Relaxed structures: amorphous SiO2/HfO2 with an oxide layer of 75% Tb and 25% Th

Each slab has the added oxide between SiO2 below and HfO2 above. Learned potentials melted, quenched and relaxed it. DFT then relaxed only its middle, for up to 12 steps.

A slab (Hf24O109Si24Tb6Th2), relaxed in r2SCAN:
165
Lattice="10.5 0 0 0 10.5 0 0 0 29" pbc="T T F"
O 1.223 1.496 5.123
O 0.797 4.043 5.116
O 8.543 4.627 5.092
O 10.306 6.548 5.114
O 3.434 2.932 5.407
O 5.775 4.204 5.353
O 0.224 9.252 5.452
Si 10.056 5 5.596
Si 1.808 2.898 5.732
Si 1.114 0.074 5.904
Si 7.151 4.893 5.916
O 6.842 6.506 5.948
O 2.092 7.518 5.944
Si 0.482 7.724 5.996
O 2.669 10.062 5.958
Si 4.738 3.371 6.31
O 4.549 8.046 6.254
Si 3.081 8.616 6.592
Si 5.918 7.465 6.885
O 5.706 2.26 7.08
O 10.038 4.964 7.228
O 0.391 0.531 7.273
O 1.788 3.089 7.37
O 7.397 4.171 7.363
O 6.677 8.809 7.367
O 8.363 1.619 7.458
O 4.088 4.281 7.506
O 0.072 7.45 7.572
Si 7.131 2.637 7.847
Si 9.507 0.617 8.08
Si 2.647 4.184 8.242
O 1.87 5.605 8.232
O 5.611 6.534 8.177
O 2.691 8.867 8.157
O 8.942 9.605 8.185
Si 0.286 5.98 8.252
Si 7.537 9.067 8.713
O 9.888 1.359 9.421
O 2.778 0.825 9.477
O 6.959 2.385 9.451
Si 6.472 6.385 9.543
Si 2.669 9.675 9.599
O 2.654 3.503 9.713
O 7.552 5.212 9.716
O 10.135 5.913 9.683
O 7.398 7.759 9.691
O 7.039 10.254 9.742
O 1.189 9.555 10.303
Si 7.114 1.178 10.538
Si 2.415 2.067 10.479
Si 8.973 5.183 10.535
O 3.78 9.006 10.539
O 9.43 3.661 10.733
Si 9.864 2.121 10.828
O 5.524 6.332 10.87
O 0.94 2.017 11.216
O 8.508 1.338 11.453
O 5.94 1.171 11.639
O 5.521 3.72 11.619
O 3.442 2.06 11.714
O 1.29 7.45 11.794
Si 0.8 9.012 11.781
O 8.848 6.061 11.854
Si 5.393 5.224 12.171
Si 4.945 2.312 12.256
Tb 3.523 7.811 12.286
O 9.818 9.365 12.252
Tb 7.339 7.661 12.428
O 3.94 5.549 12.785
O 1.922 9.53 12.996
O 6.533 5.721 13.181
Tb 0.069 6.417 13.336
O 5.369 7.985 13.45
O 9.696 2.465 13.63
O 4.801 2.421 13.832
O 1.117 4.623 13.824
Tb 9.026 0.499 13.867
O 8.638 7.765 14.067
Tb 3.18 4.032 14.565
Si 1.417 9.306 14.604
O 1.008 7.777 14.767
O 0.461 0.056 14.967
O 7.225 0.995 14.966
Hf 10.247 3.666 15.027
Hf 5.347 6.55 15.015
O 9.454 5.622 15.211
O 5.368 4.559 15.306
O 3.263 6.215 15.397
Si 8.581 6.972 15.506
O 2.632 9.409 15.709
O 1.357 2.968 15.946
O 7.068 6.727 15.907
Th 6.196 2.577 15.963
O 3.793 2.692 16.427
O 8.764 3.144 16.362
O 4.873 8.085 16.444
Tb 2.132 0.933 16.578
O 9.219 7.993 16.57
Hf 2.805 7.547 16.845
O 4.209 0.311 17.761
O 3.802 5.893 17.922
O 0.314 10.294 17.935
Th 2.661 3.945 18.049
O 1.205 7.167 18.042
Hf 5.38 9.162 18.016
O 7.523 5.135 18.078
O 7.452 9.916 18.114
O 0.255 4.513 18.244
Hf 9.296 9.012 18.188
O 7.036 2.322 18.306
Hf 8.812 3.678 18.268
O 1.86 1.858 18.612
O 3.621 8.349 18.733
O 6.02 7.686 19.291
O 4.079 2.93 19.372
O 9.196 7.444 19.399
O 9.323 2.128 19.509
Hf 0.348 6.093 19.499
Hf 0.43 0.864 19.643
Hf 7.521 0.914 19.574
Hf 3.799 1.058 19.617
Hf 7.417 6.24 19.655
Hf 4.179 6.63 19.71
O 5.642 0.081 20.041
O 2.249 5.409 20.083
O 9.204 10.177 20.102
O 9.105 4.996 20.173
O 5.662 5.302 20.2
O 2.166 10.435 20.237
O 0.419 1.09 21.792
O 3.926 1.086 21.787
O 7.431 1.087 21.787
O 0.429 6.342 21.801
O 3.935 6.341 21.793
O 7.43 6.339 21.796
O 0.426 3.816 21.99
O 3.93 3.813 21.978
O 7.429 3.812 21.987
O 0.424 9.061 21.993
O 3.925 9.061 21.986
O 7.429 9.059 21.989
Hf 2.18 4.932 22.277
Hf 5.679 4.93 22.275
Hf 9.177 4.931 22.283
Hf 2.175 10.178 22.276
Hf 5.678 10.175 22.27
Hf 9.175 10.179 22.277
Hf 0.425 2.343 23.377
Hf 3.928 2.343 23.369
Hf 7.426 2.339 23.373
Hf 0.426 7.595 23.387
Hf 3.928 7.592 23.38
Hf 7.427 7.591 23.383
O 5.678 1.047 23.739
O 9.173 1.048 23.75
O 2.175 1.051 23.744
O 2.18 3.492 23.799
O 5.674 3.489 23.8
O 9.175 3.49 23.807
O 2.186 6.3 23.751
O 5.678 6.297 23.753
O 9.176 6.299 23.758
O 2.176 8.743 23.807
O 5.677 8.741 23.803
O 9.175 8.742 23.811

A slab (Hf24O109Si24Tb6Th2), relaxed in r2SCAN:
165
Lattice="10.5 0 0 0 10.5 0 0 0 29" pbc="T T F"
O 5.078 5.465 5.107
O 4.267 8.167 5.053
O 4.216 2.88 5.182
O 3.462 0.288 5.296
O 9.48 2.924 5.494
O 6.843 3.628 5.546
O 1.594 2.156 5.576
Si 5.203 6.975 5.732
O 1.657 8.867 5.692
Si 5.261 3.991 5.807
O 6.788 7.422 5.835
Si 3.259 9.254 5.804
O 10.28 0.239 5.929
Si 3.172 1.799 5.853
O 8.656 5.58 6.016
Si 0.085 1.847 6.125
Si 8.335 3.964 6.12
O 9.494 8.159 6.065
Si 0.212 9.227 6.416
Si 8.275 7.118 6.497
O 4.516 6.729 7.172
O 4.916 3.97 7.419
O 3.715 9.208 7.374
O 3.427 1.845 7.464
O 0.013 2.103 7.726
O 8.313 3.641 7.701
O 0.502 9.185 8.034
O 8.092 7.309 8.117
Si 3.869 7.798 8.172
Si 4.4 2.756 8.392
Si 9.313 2.744 8.595
O 2.362 7.375 8.6
O 5.733 1.923 8.787
O 8.373 1.461 9.053
O 10.363 6.908 9.072
Si 0.974 8.044 9.061
O 6.593 9.956 9.349
O 4.758 8.04 9.49
Si 6.883 1.067 9.601
O 3.489 3.287 9.601
Si 8.778 7.314 9.674
O 9.576 3.675 9.892
Si 6.167 8.6 10.09
O 7.069 7.255 10.261
O 9.061 8.788 10.349
O 1.308 8.567 10.584
O 9.138 6.149 10.9
Si 3.236 3.718 11.123
Si 8.849 4.584 11.057
O 6.809 1.326 11.171
O 7.26 4.426 11.376
O 3.769 5.199 11.387
O 1.652 3.765 11.539
Tb 10.351 9.814 11.646
O 5.836 8.755 11.71
O 3.757 10.354 11.836
O 0.085 1.537 11.967
O 4.016 2.557 12.004
Tb 5.75 6.184 12.027
Th 1.617 6.625 12.074
O 3.63 7.614 12.265
Si 0.421 3.02 12.422
O 9.719 4.121 12.367
Si 4.406 8.992 12.46
Tb 6.534 2.743 12.711
Si 3.776 1.159 12.795
O 0.326 8.21 13.119
O 5.434 4.549 13.545
O 2.448 1.093 13.638
O 5.1 1.143 13.773
O 0.941 3.178 13.981
O 4.697 9.181 14.018
O 1.722 6.221 14.145
O 7.9 2.341 14.32
O 6.364 6.762 14.331
Si 1.568 1.857 14.78
Si 5.77 5.345 14.936
O 6.947 9.985 14.949
Si 5.402 10.392 14.852
O 0.43 0.867 15.214
Hf 0.647 7.881 15.184
O 2.289 8.922 15.234
Tb 8.846 0.544 15.604
O 7.117 4.626 15.602
Si 7.358 3.014 15.736
O 9.45 8.848 15.683
O 2.533 2.6 15.833
Tb 2.001 4.778 15.921
O 4.497 5.456 15.929
O 5.964 2.288 16.034
Tb 7.367 8.007 15.988
O 0.214 6.21 16.297
O 4.641 10.407 16.267
O 8.55 2.433 16.686
Hf 3.015 9.307 16.968
O 1.072 8.505 17.55
Th 4.335 2.292 17.638
O 6.152 7.226 17.591
O 8.005 10.296 17.648
O 0.566 4.059 17.8
O 3.108 4.436 17.849
O 2.655 0.566 17.863
O 3.4 7.565 17.89
O 8.708 7.555 17.922
O 10.453 0.747 18.103
O 8.523 4.364 18.121
Hf 9.84 5.846 18.13
O 5.697 4.149 18.163
Hf 4.654 5.914 18.209
Hf 9.796 9.338 18.305
Hf 9.727 2.612 18.403
O 5.834 1.74 19.108
O 0.782 6.086 19.443
Hf 7.075 0.317 19.473
Hf 1.934 4.187 19.509
Hf 7.126 4.27 19.546
Hf 7.133 7.613 19.464
Hf 2.062 7.791 19.528
Hf 1.66 0.66 19.599
O 5.987 9.24 19.552
O 0.666 2.518 19.849
O 3.178 2.48 19.831
O 5.95 5.992 19.828
O 0.627 9.367 19.844
O 8.364 2.411 19.89
O 3.277 5.925 19.945
O 8.508 5.929 19.979
O 8.566 9.293 19.979
O 3.124 9.46 19.964
O 2.092 0.66 21.617
O 7.342 0.657 21.618
O 2.092 4.158 21.619
O 7.34 4.16 21.619
O 2.092 7.659 21.617
O 7.342 7.655 21.617
O 4.62 0.66 21.818
O 9.872 0.656 21.817
O 4.62 4.162 21.818
O 9.87 4.154 21.818
O 4.621 7.66 21.816
O 9.87 7.657 21.815
Hf 3.509 2.41 22.102
Hf 8.759 2.405 22.103
Hf 3.509 5.911 22.103
Hf 8.759 5.906 22.102
Hf 3.509 9.409 22.102
Hf 8.76 9.408 22.102
Hf 0.848 0.655 23.205
Hf 6.095 0.658 23.205
Hf 0.846 4.154 23.205
Hf 6.094 4.159 23.206
Hf 0.845 7.655 23.204
Hf 6.097 7.658 23.204
O 2.143 2.407 23.575
O 4.949 2.411 23.63
O 7.39 2.407 23.574
O 10.202 2.404 23.63
O 2.143 5.909 23.576
O 4.952 5.912 23.629
O 7.394 5.91 23.577
O 10.203 5.906 23.627
O 2.143 9.407 23.575
O 4.951 9.408 23.629
O 7.392 9.41 23.574
O 10.202 9.405 23.629

A slab (Hf24O109Si24Tb6Th2), relaxed in r2SCAN:
165
Lattice="10.5 0 0 0 10.5 0 0 0 29" pbc="T T F"
O 6.141 0.869 5.047
O 5.346 5.989 5.226
O 4.824 8.987 5.168
O 8.602 1.873 5.334
O 6.362 3.542 5.274
O 3.577 0.885 5.668
Si 7.016 2.098 5.674
Si 4.957 0.007 5.776
O 0.947 1.643 5.808
O 10.083 3.88 5.797
Si 5.143 7.518 5.835
O 1.465 5.712 5.902
O 9.335 6.486 5.858
Si 9.977 2.309 6.143
Si 5.979 4.816 6.204
O 6.708 7.78 6.316
Si 10.425 5.354 6.354
Si 2.174 0.802 6.488
O 1.809 9.721 6.46
Si 7.979 6.825 6.734
O 3.753 7.246 6.699
O 7.331 5.355 6.923
Si 2.366 6.455 7.053
O 6.782 2.084 7.287
O 5.356 10.391 7.373
O 5.014 4.557 7.484
O 1.222 7.476 7.598
O 9.706 1.882 7.69
Si 1.21 9.049 7.808
O 10.347 5.186 7.969
Si 6.513 0.741 8.144
O 2.41 1.189 8.084
O 8.545 7.534 8.053
O 10.334 9.829 8.083
O 2.702 5.34 8.18
O 7.905 10.429 8.163
Si 9.359 0.531 8.524
Si 4.13 4.897 8.801
O 2.057 9.426 9.189
Si 2.24 0.506 9.51
Si 10.232 5.319 9.552
O 6.063 0.397 9.716
O 4.043 3.529 9.661
O 4.75 6.104 9.671
Si 8.49 7.628 9.666
O 0.948 1.366 9.984
O 10.41 3.801 10.043
O 7.08 8.295 10.005
O 9.009 0.993 10.099
O 8.873 6.064 10.08
O 0.981 6.096 10.232
O 3.431 0.988 10.448
O 9.629 8.526 10.398
O 4.662 8.64 10.566
Si 6.088 9.48 10.597
Si 0.776 2.711 10.827
Si 3.682 2.54 10.896
Si 4.559 7.07 10.969
O 2.212 3.123 11.439
Si 8.739 1.778 11.493
O 7.727 3.007 11.524
O 3.109 6.703 11.626
Si 1.536 6.407 11.701
Si 10.187 8.912 11.881
O 0.468 10.291 12.036
O 4.698 2.446 12.058
O 10.238 2.439 12.06
O 5.651 6.732 12.109
O 6.52 9.751 12.107
O 0.816 7.753 12.267
O 8.486 1.006 12.906
O 1.145 5.341 12.872
O 9.101 8.772 13.078
Tb 6.315 2.825 13.257
O 7.181 4.971 13.358
Si 5.776 5.781 13.429
O 4.576 4.693 13.466
Tb 9.411 4.462 13.644
Hf 7.536 9.914 13.833
Th 0.413 0.856 14.048
O 6.066 0.76 14.334
Tb 2.653 4.221 14.324
O 2.739 1.789 14.471
O 9.468 6.364 14.666
Tb 0.818 7.444 14.651
O 1.493 9.555 14.671
O 0.2 3.122 14.787
O 5.819 6.632 14.802
O 8.922 0.172 15.309
Hf 4.371 1.122 15.332
O 2.276 6.122 15.428
O 5.2 2.977 15.502
O 7.25 8.617 15.515
O 3.966 9.672 15.598
O 8.108 4.283 15.717
Hf 7.796 6.522 15.735
Tb 4.999 7.896 16.471
O 0.655 0.695 16.608
Hf 2.091 9.867 16.6
O 0.901 8.217 16.811
Tb 10.071 2.595 16.89
Hf 6.483 3.704 16.858
O 7.512 1.917 17.244
O 6.537 5.797 17.162
O 3.804 1.007 17.321
Th 8.287 9.738 17.326
O 3.97 6.184 17.542
O 8.474 7.364 17.53
Hf 2.041 6.752 17.703
O 0.698 5.338 17.756
O 1.476 2.925 17.887
O 3.283 8.75 17.984
O 6.047 9.156 18.012
O 4.729 3.561 18.221
Hf 3.112 2.376 18.728
O 7.331 4.046 18.775
Hf 7.757 5.993 18.967
O 8.875 0.423 19.072
O 9.649 3.007 19.078
Hf 4.555 10.009 19.117
Hf 7.773 2.089 19.264
Hf 4.223 5.245 19.267
Hf 0.624 4.335 19.456
O 2.477 6.338 19.648
O 2.868 0.654 19.673
O 5.988 0.923 19.694
O 9.564 5.749 19.778
O 5.939 6.22 19.764
O 2.667 3.922 19.887
O 0.791 2.377 21.376
O 4.285 2.38 21.374
O 7.793 2.377 21.373
O 0.79 7.627 21.371
O 4.285 7.629 21.371
O 7.793 7.627 21.368
O 0.796 5.099 21.567
O 4.293 5.103 21.566
O 7.795 5.101 21.56
O 0.794 10.351 21.565
O 4.293 10.354 21.565
O 7.794 10.352 21.566
Hf 2.543 0.972 21.858
Hf 6.044 0.969 21.857
Hf 9.545 0.969 21.858
Hf 2.543 6.22 21.857
Hf 6.045 6.219 21.852
Hf 9.546 6.218 21.853
Hf 0.794 3.634 22.96
Hf 4.293 3.637 22.957
Hf 7.795 3.635 22.953
Hf 0.793 8.882 22.955
Hf 4.293 8.886 22.955
Hf 7.794 8.882 22.953
O 2.542 2.344 23.33
O 6.043 2.345 23.325
O 9.544 2.342 23.328
O 2.541 7.593 23.326
O 6.043 7.593 23.32
O 9.543 7.59 23.323
O 2.546 4.786 23.387
O 6.046 4.785 23.38
O 9.543 4.784 23.382
O 2.545 10.035 23.384
O 6.043 10.033 23.383
O 9.544 10.032 23.385

A slab (Hf24O109Si24Tb6Th2), relaxed in r2SCAN:
165
Lattice="10.5 0 0 0 10.5 0 0 0 29" pbc="T T F"
O 1.266 4.502 5.112
O 0.423 7.21 5.22
O 9.204 5.132 5.288
O 2.024 1.841 5.437
O 6.231 4.824 5.476
O 7.524 7.031 5.545
O 1.295 9.807 5.505
O 6.347 9.361 5.626
Si 0.225 5.643 5.676
O 9.134 9.117 5.66
O 3.734 3.728 5.821
Si 2.143 3.384 5.941
Si 7.704 5.474 5.883
Si 0.193 8.676 5.945
O 3.873 10.435 6.029
Si 7.675 8.526 6.107
Si 2.305 0.413 6.17
Si 4.957 4.532 6.505
Si 5.14 9.681 6.702
O 4.251 5.845 7.143
O 0.579 5.734 7.27
O 7.866 5.01 7.431
O 4.654 8.32 7.441
O 1.551 3.405 7.482
O 0.396 8.59 7.537
O 5.615 3.677 7.722
O 7.579 8.41 7.732
O 2.048 0.667 7.754
O 5.914 10.472 7.903
O 7.849 2.363 8.171
Si 4.088 7.032 8.231
Si 7.139 3.821 8.251
Si 1.022 4.642 8.394
O 10.199 1.068 8.467
O 2.556 7.418 8.581
Si 7.001 9.549 8.726
Si 1.189 8.236 8.885
Si 1.149 0.646 9.043
Si 8.785 1.433 9.109
O 10.173 4.265 9.24
O 8.093 0.027 9.365
O 2.23 4.941 9.421
O 4.539 6.372 9.664
O 1.338 9.674 9.671
O 7.486 4.286 9.837
O 0.288 7.336 9.853
O 6.356 8.761 9.969
O 1.595 1.748 10.125
Si 9.067 3.899 10.367
O 9.026 2.271 10.483
Si 3.308 5.509 10.493
O 4.267 4.397 11.186
O 7.865 7.02 11.383
Si 6.943 8.386 11.461
O 2.614 6.503 11.571
Si 1.745 2.023 11.69
O 9.328 4.648 11.752
Tb 6.233 5.412 11.78
Tb 10.069 6.812 11.769
O 1.662 3.58 12.102
O 7.7 9.615 12.105
O 5.618 7.744 12.202
O 3.15 1.493 12.347
O 0.694 1.228 12.672
O 2.212 9.341 12.685
O 6.395 3.623 13.078
Th 3.581 7.813 13.149
Tb 9.303 10.466 13.238
O 8.785 2.216 13.324
Tb 3.807 3.419 13.278
O 4.497 5.61 13.442
O 9.881 8.257 13.532
Tb 0.03 3.715 13.703
Hf 2.232 0.364 13.942
O 0.192 5.938 13.935
Si 7.527 2.933 14.03
O 1.918 3.376 14.845
Si 10.161 7.245 14.786
O 5.84 9.977 14.87
O 3.612 1.444 15.007
O 6.784 1.867 14.99
O 8.318 4.052 14.961
Si 4.811 5.675 15.052
O 6.33 6.092 15.163
O 3.122 9.347 15.158
O 8.511 10.289 15.175
O 0.723 0.485 15.283
Si 7.086 0.333 15.492
O 3.73 6.799 15.505
O 4.428 4.196 15.566
O 8.961 6.799 15.821
O 0.727 7.925 15.842
Hf 4.543 10.472 16.267
Hf 3.082 2.962 16.428
Hf 7.586 5.21 16.448
Hf 2.631 7.938 16.768
Si 0.76 0.462 16.891
O 6.598 0.382 17.08
O 4.395 1.663 17.399
O 1.552 1.81 17.439
O 1.645 6.252 17.447
O 6.612 3.675 17.461
O 4.557 8.831 17.457
O 1.843 9.83 17.482
O 9.836 0.308 17.608
O 6.114 6.203 17.839
O 9.078 5.165 17.864
Tb 10.018 7.164 17.864
O 2.756 3.919 18.313
Hf 6.301 1.937 18.519
O 8.134 8.515 18.645
O 2.84 7.782 18.964
Th 6.028 7.973 19.041
Hf 2.294 5.706 19.211
Hf 2.168 2.232 19.407
Hf 5.945 4.672 19.381
O 0.197 8.67 19.402
Hf 9.207 10.102 19.359
O 4.942 2.942 19.534
Hf 9.343 4.244 19.607
Hf 2.021 9.504 19.575
O 0.454 3.183 19.687
O 7.603 3.28 19.656
O 3.377 0.599 19.805
O 7.468 0.612 19.808
O 0.383 5.905 19.889
O 4.257 5.882 19.919
O 0.663 0.641 19.956
O 7.389 6.036 20.029
O 2.238 4.637 21.585
O 5.741 4.629 21.588
O 9.237 4.632 21.585
O 2.233 9.883 21.585
O 5.739 9.88 21.59
O 9.229 9.883 21.588
O 2.238 1.907 21.787
O 5.738 1.904 21.793
O 9.236 1.908 21.789
O 2.236 7.159 21.771
O 5.735 7.153 21.778
O 9.233 7.157 21.775
Hf 0.485 0.793 22.074
Hf 3.986 0.793 22.081
Hf 7.487 0.79 22.082
Hf 0.484 6.042 22.063
Hf 3.983 6.04 22.069
Hf 7.485 6.038 22.069
Hf 2.238 3.379 23.171
Hf 5.739 3.375 23.175
Hf 9.239 3.378 23.173
Hf 2.234 8.623 23.164
Hf 5.736 8.621 23.169
Hf 9.234 8.621 23.167
O 0.487 4.668 23.536
O 3.985 4.666 23.541
O 7.49 4.665 23.543
O 0.481 9.912 23.539
O 3.981 9.911 23.543
O 7.483 9.909 23.548
O 0.489 2.227 23.602
O 3.987 2.227 23.607
O 7.489 2.225 23.61
O 0.486 7.472 23.591
O 3.982 7.471 23.595
O 7.484 7.469 23.595

A slab (Hf24O109Si24Tb6Th2), relaxed in r2SCAN:
165
Lattice="10.5 0 0 0 10.5 0 0 0 30" pbc="T T F"
O 4.432 2.27 5.465
O 1.666 3.479 5.582
O 6.175 0.134 5.75
O 9.395 3.806 5.809
O 7.003 2.709 5.883
O 8.606 9.774 6.134
Si 5.783 1.675 6.192
Si 3.135 2.977 6.198
O 7.207 5.324 6.425
O 6.801 7.912 6.407
Si 0.353 3.848 6.533
Si 7.929 3.869 6.535
O 0.163 8.031 6.457
Si 7.053 9.508 6.576
O 0.58 0.2 6.69
O 3.737 4.37 6.763
O 2.503 6.864 6.909
Si 10.016 9.482 6.873
O 0.433 5.36 7.15
O 2.725 1.775 7.203
Si 6.63 6.561 7.312
Si 0.928 6.899 7.363
Si 3.577 5.791 7.509
O 5.041 6.431 7.6
Si 1.262 1.297 7.693
O 0.365 2.667 7.68
O 5.627 1.62 7.826
O 8.175 3.65 8.122
O 6.676 9.743 8.149
O 9.646 9.429 8.441
O 7.392 6.573 8.756
Si 6.426 0.661 8.884
O 2.892 5.455 8.94
O 0.65 7.372 8.918
O 1.536 0.612 9.121
O 7.923 1.244 9.147
Si 8.172 2.927 9.563
Si 1.738 6.296 9.801
Si 8.929 9.97 9.758
O 5.88 0.473 10.341
Si 7.593 7.187 10.27
O 8.049 8.777 10.298
O 9.514 2.847 10.418
O 6.948 3.513 10.408
O 0.738 5.317 10.575
Si 1.922 0.473 10.692
O 8.759 6.246 10.815
O 2.523 7.253 10.845
O 9.625 0.312 10.871
O 3.483 0.526 10.858
O 6.276 7.185 11.194
O 1.225 1.738 11.389
O 1.424 9.574 11.361
Si 10.114 1.781 11.523
Si 4.868 0.929 11.559
Si 10.094 5.864 11.648
O 4.928 2.559 11.685
Si 6.203 3.551 11.897
Si 1.624 8.079 11.912
O 0.199 7.339 12.14
O 5.624 4.998 12.316
Si 6.068 6.536 12.702
O 9.836 4.797 12.754
O 5.206 0.252 12.933
O 9.719 1.854 13.021
O 7.166 2.988 13.038
O 2.275 8.065 13.399
O 4.774 7.187 13.498
O 7.343 6.651 13.617
Si 3.507 7.545 14.429
Tb 6.272 1.454 14.463
Th 9.127 3.479 14.533
O 9.146 8.757 15.105
Tb 0.736 8.632 15.218
O 3.005 6.242 15.263
O 8.214 1.694 15.446
O 10.112 5.26 15.479
O 3.45 8.786 15.463
O 7.324 4.621 15.592
Tb 8.349 6.718 15.568
O 5.088 2.726 15.687
O 0.573 0.11 15.951
O 6.378 10.323 15.998
Th 5.263 4.822 16.207
Tb 8.505 10.346 16.464
Tb 1.395 5.312 16.643
Tb 4.428 10.304 16.716
O 0.245 2.607 16.784
O 6.589 7.129 16.828
Si 1.128 1.242 16.93
O 0.258 7.385 16.894
O 2.749 1.377 17.035
O 3.254 4.194 17.123
O 5.415 3.832 18.436
O 8.586 8.935 18.404
O 0.751 0.782 18.474
Hf 3.497 2.783 18.493
O 4.7 9.058 18.493
O 8.402 1.116 18.606
O 5.111 1.264 18.591
O 8.476 3.667 18.664
O 1.654 6.23 18.727
O 8.571 6.426 18.661
O 4.919 6.476 18.736
Hf 6.821 7.608 18.721
O 1.638 8.837 18.72
O 1.504 3.388 18.879
Hf 10.31 7.689 18.877
Hf 10.148 2.521 19.003
Hf 6.838 2.485 19.099
Hf 3.256 7.706 19.203
O 6.695 9.216 20.126
Hf 8.488 10.248 20.144
O 3.471 3.93 20.232
Hf 5.117 5.102 20.215
Hf 8.545 5.101 20.204
Hf 1.486 10.307 20.186
Hf 4.932 10.377 20.162
Hf 1.578 4.914 20.268
O 3.143 1.164 20.381
O 10.218 9.173 20.361
O 10.23 3.95 20.487
O 6.795 3.901 20.556
O 6.796 6.469 20.574
O 10.311 6.456 20.603
O 3.291 9.133 20.623
O 6.741 1.195 20.669
O 10.205 1.233 20.658
O 3.262 6.398 20.738
O 1.505 0.059 22.311
O 5.007 0.062 22.311
O 8.513 0.058 22.312
O 1.504 5.308 22.312
O 5.003 5.311 22.31
O 8.513 5.31 22.312
O 1.505 2.587 22.507
O 5.002 2.59 22.504
O 8.502 2.587 22.509
O 1.501 7.836 22.511
O 5.001 7.838 22.508
O 8.499 7.836 22.51
Hf 3.253 1.475 22.795
Hf 6.751 1.477 22.796
Hf 10.254 1.474 22.795
Hf 3.25 6.726 22.797
Hf 6.75 6.725 22.798
Hf 10.251 6.724 22.798
Hf 1.504 4.06 23.896
Hf 5.002 4.061 23.895
Hf 8.505 4.06 23.896
Hf 1.502 9.311 23.897
Hf 5.002 9.311 23.896
Hf 8.502 9.31 23.897
O 3.252 0.106 24.267
O 6.754 0.105 24.266
O 10.254 0.104 24.269
O 3.254 2.914 24.321
O 6.75 2.915 24.32
O 10.254 2.914 24.319
O 3.252 5.356 24.269
O 6.753 5.354 24.267
O 10.255 5.355 24.271
O 3.253 8.166 24.322
O 6.748 8.164 24.324
O 10.25 8.164 24.321
